Relaxed structures from a DFT study of the aqueous cleavage of the Si-O bond of Si(OH)3-OSn(OH)3 (a cluster model of a silicate of Sn) by water (helped by H3PO4); 3 further explicit waters

They can include metastable forms and fragments. Learned potentials proposed many of the starting structures.

The reactants' complex (17 H, 15 O, 1 P, 1 Si and 1 Sn atoms, singlet), relaxed in B3LYP-D4 in a continuum of water:
35
pbc="F F F"
O 1.096 1.222 1.499
Sn 0.693 -0.88 1.235
O 1.607 -0.619 -0.696
O 0.312 -2.955 0.579
O -1.088 -0.456 0.332
Si -1.921 -0.875 -0.989
O -3.527 -0.993 -0.726
O -1.258 -2.308 -1.469
O -1.835 0.289 -2.139
O -0.13 -1.111 3.049
O -2.111 4.319 0.851
P -1.687 3.016 0.278
O -2.166 1.84 1.254
O -0.203 2.803 -0.003
O -2.5 2.799 -1.088
O 4.185 -0.681 -0.13
O 0.616 1.367 -2.074
O 2.526 -1.471 1.834
H 0.99 1.525 2.417
H 1.306 0.17 -1.249
H 1.11 -3.494 0.438
H -3.849 -1.622 -0.063
H -1.636 -2.817 -2.202
H -0.925 0.634 -2.333
H 1.13 1.838 -2.747
H -1.065 -0.852 3.036
H -0.214 -2.971 -0.265
H 4.682 -1.416 -0.52
H 0.565 1.881 0.9
H 3.833 -1.024 0.729
H -2.332 1.936 -1.537
H 2.601 -1.477 2.802
H 0.351 2.03 -1.376
H -1.768 0.958 1.022
H 2.611 -0.605 -0.651

The products' complex (17 H, 15 O, 1 P, 1 Si and 1 Sn atoms, singlet), relaxed in B3LYP-D4 in a continuum of water:
35
pbc="F F F"
O 1.566 -2.485 1.531
Sn 0.307 -1.859 -0.145
O -0.892 -1.049 -1.794
O 1.773 -0.497 -0.673
O -1.259 -2.997 0.4
Si 0.166 2.568 -1.934
O 0.691 1.12 -2.481
O -1.182 2.41 -1.004
O 1.27 3.328 -0.999
O 1.159 -3.25 -1.329
O 1.461 1.332 1.089
P 0.126 0.898 1.839
O -0.42 -0.336 1.1
O -0.882 2.095 1.618
O 0.327 0.721 3.305
O -0.106 3.441 -3.282
O 0.728 -1.876 3.893
O -3.016 0.415 -1.157
H -3.408 0.298 -0.276
H -0.418 -0.337 -2.284
H 0.633 -4.065 -1.338
H 1.256 0.572 -1.866
H -1.875 1.728 -1.192
H 1.816 -3.425 1.505
H -1.77 -2.557 1.097
H 1.474 2.888 -0.149
H 2.629 -0.92 -0.847
H -1.752 -0.622 -1.515
H -1.056 2.291 0.652
H 0.584 -0.898 3.783
H -0.599 4.272 -3.218
H 1.763 0.627 0.416
H 1.43 -1.963 4.557
H -3.761 0.422 -1.779
H 1.237 -2.284 2.479

An intermediate (17 H, 15 O, 1 P, 1 Si and 1 Sn atoms, singlet), relaxed in B3LYP-D4 in a continuum of water:
35
pbc="F F F"
O 0.663 -1.579 1.847
Sn 1.476 -0.101 0.495
O 2.327 1.197 -1.084
O 2.211 -1.805 -0.609
O -0.183 -0.325 -0.632
Si -0.444 -0.173 -2.275
O -1.588 -1.088 -3.095
O 0.56 0.985 -3.028
O 0.827 -1.413 -2.614
O 0.665 1.51 1.433
O -4.09 0.739 2.011
P -2.765 0.818 1.356
O -2.312 -0.587 0.796
O -2.683 1.826 0.164
O -1.672 1.284 2.406
O -0.471 -0.679 3.977
O -1.711 1.059 -1.992
O 3.249 -0.125 1.429
H 0.018 -2.171 1.422
H 3.243 0.981 -1.331
H 1.719 -1.733 -1.544
H -1.23 -1.916 -3.444
H 0.127 1.848 -3.118
H 1.253 -1.349 -3.48
H -2.255 1.485 -0.744
H 1.271 1.912 2.076
H 3.171 -1.815 -0.761
H -1.06 0.009 3.597
H 0.218 -1.236 2.704
H -1.062 -1.332 4.383
H -0.726 1.409 2.011
H 3.36 0.663 1.985
H -2.425 1.045 -2.646
H -1.461 -0.542 0.236
H 1.78 1.198 -1.93

An intermediate (17 H, 15 O, 1 P, 1 Si and 1 Sn atoms, singlet), relaxed in B3LYP-D4 in a continuum of water:
35
pbc="F F F"
O 0.315 -0.589 2.3
Sn 1.424 0.429 0.761
O 2.343 1.285 -0.989
O 1.925 -1.494 -0.11
O -0.268 0.236 -0.464
Si -0.655 -0.108 -2.24
O -1.127 -0.41 -3.867
O 0.386 1.183 -2.594
O 0.111 -1.599 -1.996
O 0.699 2.152 1.536
O -4.032 1.012 2.58
P -2.848 1.058 1.676
O -2.067 -0.233 1.441
O -3.308 1.588 0.235
O -1.85 2.167 2.241
O 1.317 -3.096 1.981
O -2.251 0.183 -1.794
O 3.171 0.272 1.715
H 0.555 -1.55 2.353
H 1.641 1.378 -1.728
H 1.809 -2.22 0.56
H -0.429 -0.669 -4.485
H 0.489 1.378 -3.538
H 0.141 -2.188 -2.764
H -2.905 1.1 -0.537
H 0.875 2.911 0.956
H 1.275 -1.681 -0.86
H 2.018 -3.402 2.58
H -0.685 -0.518 2.107
H 0.735 -3.861 1.848
H -0.9 2.138 1.909
H 3.231 0.941 2.417
H -2.884 0.069 -2.518
H -1.022 -0.01 0.143
H 2.77 2.149 -0.855

An intermediate (17 H, 15 O, 1 P, 1 Si and 1 Sn atoms, singlet), relaxed in B3LYP-D4 in a continuum of water:
35
pbc="F F F"
O 0.662 -1.547 1.827
Sn 1.475 -0.051 0.509
O 2.351 1.223 -1.088
O 2.245 -1.775 -0.575
O -0.156 -0.275 -0.661
Si -0.352 -0.23 -2.294
O -1.658 -0.961 -3.012
O 0.588 0.911 -3.097
O 0.785 -1.512 -2.614
O 0.645 1.554 1.424
O -4.102 0.597 2.091
P -2.805 0.779 1.378
O -2.321 -0.655 0.846
O -2.737 1.762 0.227
O -1.703 1.213 2.468
O -0.465 -0.709 3.973
O -1.647 1.264 -2.007
O 3.248 -0.076 1.438
H 0.012 -2.127 1.393
H 3.283 1.032 -1.294
H 1.765 -1.785 -1.485
H -1.458 -1.837 -3.376
H 0.173 1.781 -3.2
H 1.151 -1.563 -3.509
H -2.058 1.429 -1.075
H 1.253 1.973 2.053
H 3.204 -1.769 -0.735
H -1.068 -0.031 3.585
H 0.222 -1.226 2.7
H -1.044 -1.382 4.364
H -0.792 1.397 2.06
H 3.354 0.709 2
H -2.389 1.264 -2.633
H -1.509 -0.583 0.269
H 1.847 1.204 -1.95

An intermediate (17 H, 15 O, 1 P, 1 Si and 1 Sn atoms, singlet), relaxed in B3LYP-D4 in a continuum of water:
35
pbc="F F F"
O 0.187 -0.75 2.36
Sn 1.41 0.215 0.879
O 2.276 1.301 -0.842
O 1.972 -1.576 0.061
O -0.361 -0.157 -0.422
Si -0.684 0.072 -2.055
O -1.509 -1.022 -2.963
O 0.407 1.142 -2.73
O 0.906 -1.263 -2.292
O 0.535 1.948 1.415
O -4.088 0.933 2.637
P -2.912 1.061 1.733
O -2.161 -0.221 1.357
O -3.382 1.751 0.371
O -1.868 2.062 2.4
O 0.832 -3.271 1.94
O -1.999 1.118 -1.813
O 3.033 0.491 2.021
H 0.332 -1.747 2.34
H 3.14 0.961 -1.134
H 1.407 -1.48 -1.443
H -1.002 -1.788 -3.271
H 0.036 2.021 -2.912
H 1.568 -1.01 -2.955
H -2.823 1.531 -0.43
H 0.684 2.647 0.758
H 2.938 -1.684 0.074
H 1.279 -2.923 1.134
H -0.79 -0.597 2.149
H 0.1 -3.818 1.613
H -0.941 2.025 1.995
H 3.627 -0.276 1.986
H -2.659 1.143 -2.521
H -1.178 -0.164 0.211
H 1.688 1.328 -1.652
